Relaxed structures: Cmcm Pd3Te2(010) on P4mm BaTiO3(100)

1 cell of Pd3Te2(010) on 2 of BaTiO3(100), with [100] along [010]; the film is strained by +2.6% and +1.3% in the plane and −2.3% along its normal. The learned potential PET-MAD placed the film on the substrate, for up to three pairs of terminations. DFT then relaxed up to 6 Å on each side of the interface, with the rest of the substrate held and the rest of the film rigid, and the same atoms of each slab alone.

The interface (10 Ba, 30 O, 12 Pd, 8 Te and 10 Ti atoms), relaxed in r2SCAN+rVV10:
70
Lattice="3.9762 0 0 0 8.0758 0 0 0 44.8" pbc="T T F"
O 1.981 1.968 7.113
O 1.981 6.006 7.113
Ba 0.01 0.02 7.159
Ba 0.01 4.058 7.159
O 3.968 1.98 9.024
Ti 2.004 2.074 9.006
O 1.986 3.969 9.016
O 3.968 6.018 9.024
Ti 2.004 6.112 9.006
O 1.986 8.007 9.016
Ba 0.004 0.014 11.064
O 1.986 1.972 11.053
Ba 0.004 4.052 11.064
O 1.986 6.01 11.053
O 0 1.974 13.024
Ti 1.988 2.087 13.024
O 1.988 3.953 13.024
O 0 6.012 13.024
Ti 1.988 6.125 13.024
O 1.988 7.991 13.024
Ba 0 0.013 15.012
O 1.988 1.974 15.012
Ba 0 4.051 15.012
O 1.988 6.012 15.012
O 0 1.974 17
Ti 1.988 2.087 17
O 1.988 3.953 17
O 0 6.012 17
Ti 1.988 6.125 17
O 1.988 7.991 17
Ba 0 0.013 18.988
O 1.988 1.974 18.988
Ba 0 4.051 18.988
O 1.988 6.012 18.988
O 3.936 1.967 20.983
Ti 2.049 2.089 20.966
O 1.975 3.933 20.978
O 3.934 6.013 20.964
Ti 2.051 6.144 20.96
O 1.975 7.993 20.976
O 1.955 6.01 22.93
Ba 0.026 0.02 23.039
O 1.961 1.973 23
Ba 0.026 4.031 23.009
Ti 2.095 6.096 24.829
Ti 2.092 2.085 24.918
O 3.897 5.993 24.857
O 3.88 1.977 24.989
O 1.948 3.961 24.961
O 1.95 7.965 24.975
Pd 1.816 4.582 27.191
Pd 1.812 7.4 27.265
Te 1.813 1.95 27.944
Te 3.807 5.975 28.209
Pd 3.796 0.5 29.191
Pd 3.8 3.393 29.182
Pd 3.819 5.988 30.829
Te 1.833 3.949 31.228
Te 1.824 8.029 31.228
Pd 3.822 1.952 31.651
Pd 3.81 4.501 33.258
Pd 3.802 7.481 33.258
Te 3.804 1.951 34.27
Te 1.819 5.99 34.37
Pd 1.817 0.425 35.42
Pd 1.814 3.482 35.416
Pd 1.822 5.99 36.977
Te 3.815 3.938 37.449
Te 3.81 8.045 37.453
Pd 1.825 1.954 37.668

The strained slab of Cmcm Pd3Te2(010) alone (12 Pd and 8 Te atoms), relaxed in r2SCAN+rVV10:
20
Lattice="3.9762 0 0 0 8.0758 0 0 0 24" pbc="T T F"
Pd 1.818 4.545 6.891
Pd 1.819 7.457 6.89
Te 1.812 1.963 7.354
Te 3.807 6.001 7.6
Pd 3.802 0.52 8.673
Pd 3.8 3.406 8.673
Pd 3.818 6 10.248
Te 1.822 3.962 10.661
Te 1.826 8.039 10.661
Pd 3.818 1.962 11.108
Pd 3.799 4.51 12.702
Pd 3.792 7.489 12.702
Te 3.793 1.96 13.714
Te 1.808 6 13.814
Pd 1.806 0.434 14.863
Pd 1.803 3.491 14.86
Pd 1.811 5.999 16.421
Te 3.804 3.947 16.893
Te 3.799 8.054 16.897
Pd 1.814 1.963 17.112

The interface (10 Ba, 30 O, 12 Pd, 8 Te and 10 Ti atoms), relaxed in r2SCAN+rVV10:
70
Lattice="3.9762 0 0 0 8.0758 0 0 0 44.8" pbc="T T F"
O 0.096 1.929 7.042
O 0.096 5.967 7.042
O 2.035 3.887 7.064
O 2.035 7.925 7.064
Ti 1.912 2.096 7.174
Ti 1.912 6.134 7.174
Ba 3.957 0.009 8.975
Ba 3.957 4.047 8.975
O 2.011 1.966 9.055
O 2.011 6.004 9.055
O 0.048 1.962 11.042
O 2.007 3.935 11.044
O 0.048 6 11.042
O 2.007 7.973 11.044
Ti 1.919 2.101 11.06
Ti 1.919 6.139 11.06
Ba 0 0.013 13.028
O 1.988 1.974 13.028
Ba 0 4.051 13.028
O 1.988 6.012 13.028
O 0 1.974 15.016
Ti 1.988 2.087 15.016
O 1.988 3.953 15.016
O 0 6.012 15.016
Ti 1.988 6.125 15.016
O 1.988 7.991 15.016
Ba 0 0.013 17.004
O 1.988 1.974 17.004
Ba 0 4.051 17.004
O 1.988 6.012 17.004
O 0 1.974 18.992
Ti 1.988 2.087 18.992
O 1.988 3.953 18.992
O 0 6.012 18.992
Ti 1.988 6.125 18.992
O 1.988 7.991 18.992
Ba 0.003 0.01 20.963
O 1.984 1.965 20.969
Ba 0.003 4.051 20.958
O 1.984 6.021 20.972
O 1.984 3.957 22.949
O 3.961 1.964 22.98
Ti 2.01 2.063 22.99
O 3.962 6.04 22.974
Ti 2.007 6.131 22.997
O 1.982 8.011 23.005
Ba 0.004 4.045 24.802
O 1.98 1.996 24.922
O 1.98 5.995 24.914
Ba 0.005 0.016 24.951
Pd 1.983 2.561 27.224
Pd 1.983 5.466 27.236
Te 1.983 8.051 28.085
Te 3.969 4.011 28.311
Pd 3.972 1.436 29.281
Pd 3.972 6.588 29.282
Pd 3.954 4.015 30.937
Te 1.975 1.971 31.344
Te 1.964 6.058 31.344
Pd 3.952 8.052 31.749
Pd 3.967 2.526 33.361
Pd 3.959 5.505 33.361
Te 3.961 8.052 34.373
Te 1.976 4.015 34.473
Pd 1.971 1.507 35.519
Pd 1.974 6.526 35.522
Pd 1.979 4.014 37.08
Te 3.972 1.962 37.552
Te 3.967 6.069 37.556
Pd 1.982 8.054 37.771

The interface (10 Ba, 30 O, 12 Pd, 8 Te and 10 Ti atoms), relaxed in r2SCAN+rVV10:
70
Lattice="3.9762 0 0 0 8.0758 0 0 0 44.8" pbc="T T F"
O 1.981 1.968 7.148
O 1.981 6.006 7.148
Ba 0.01 0.02 7.193
Ba 0.01 4.058 7.193
Ti 2.004 2.074 9.041
Ti 2.004 6.112 9.041
O 3.968 1.98 9.059
O 1.986 3.969 9.051
O 3.968 6.018 9.059
O 1.986 8.007 9.051
Ba 0.004 0.014 11.098
O 1.986 1.972 11.088
Ba 0.004 4.052 11.098
O 1.986 6.01 11.088
O 0 1.974 13.059
Ti 1.988 2.087 13.059
O 1.988 3.953 13.059
O 0 6.012 13.059
Ti 1.988 6.125 13.059
O 1.988 7.991 13.059
Ba 0 0.013 15.047
O 1.988 1.974 15.047
Ba 0 4.051 15.047
O 1.988 6.012 15.047
O 0 1.974 17.035
Ti 1.988 2.087 17.035
O 1.988 3.953 17.035
O 0 6.012 17.035
Ti 1.988 6.125 17.035
O 1.988 7.991 17.035
Ba 0 0.013 19.023
O 1.988 1.974 19.023
Ba 0 4.051 19.023
O 1.988 6.012 19.023
O 0.038 1.975 21.007
Ti 1.934 2.103 21.001
O 2.002 3.946 21
O 0.038 6.006 21.013
Ti 1.93 6.13 20.99
O 2.001 7.973 21.005
Ba 3.968 0.021 23.039
O 2.01 1.965 22.988
O 1.999 5.981 23.008
Ba 3.959 4.047 23.061
Ti 1.898 2.116 24.9
O 2.005 3.91 24.914
Ti 1.985 6.152 24.896
O 2.006 7.934 24.858
O 0.071 1.959 24.998
O 0.019 6.031 25.055
Pd 0.031 6.71 27.231
Te 2.039 0.692 27.71
Te 2.016 4.744 27.873
Pd 0.033 2.734 28.102
Pd 0.05 0.183 29.579
Pd 0.035 5.346 29.74
Te 0.029 2.739 30.734
Te 2.027 6.817 30.875
Pd 2.015 1.301 31.873
Pd 2.015 4.21 31.858
Pd 2.019 6.818 33.484
Te 0.034 0.736 33.92
Te 0.031 4.82 33.918
Pd 2.02 2.78 34.314
Pd 2.01 0.176 35.9
Pd 2.011 5.385 35.898
Te 2.018 2.779 36.958
Te 0.02 6.817 37.237
Pd 0.028 1.322 37.683
Pd 0.03 4.235 37.682

The strained slab of Cmcm Pd3Te2(010) alone (12 Pd and 8 Te atoms), relaxed in r2SCAN+rVV10:
20
Lattice="3.9762 0 0 0 8.0758 0 0 0 24" pbc="T T F"
Pd 0.033 6.773 6.838
Te 2.024 0.683 7.098
Te 2.022 4.787 7.099
Pd 0.029 2.735 7.557
Pd 0.04 0.199 9.137
Pd 0.038 5.27 9.137
Te 0.032 2.734 10.178
Te 2.028 6.772 10.29
Pd 2.021 1.278 11.312
Pd 2.019 4.191 11.312
Pd 2.033 6.773 12.912
Te 0.048 0.692 13.348
Te 0.045 4.775 13.346
Pd 2.034 2.735 13.741
Pd 2.024 0.131 15.328
Pd 2.025 5.34 15.326
Te 2.033 2.735 16.385
Te 0.034 6.772 16.665
Pd 0.043 1.277 17.11
Pd 0.044 4.191 17.11
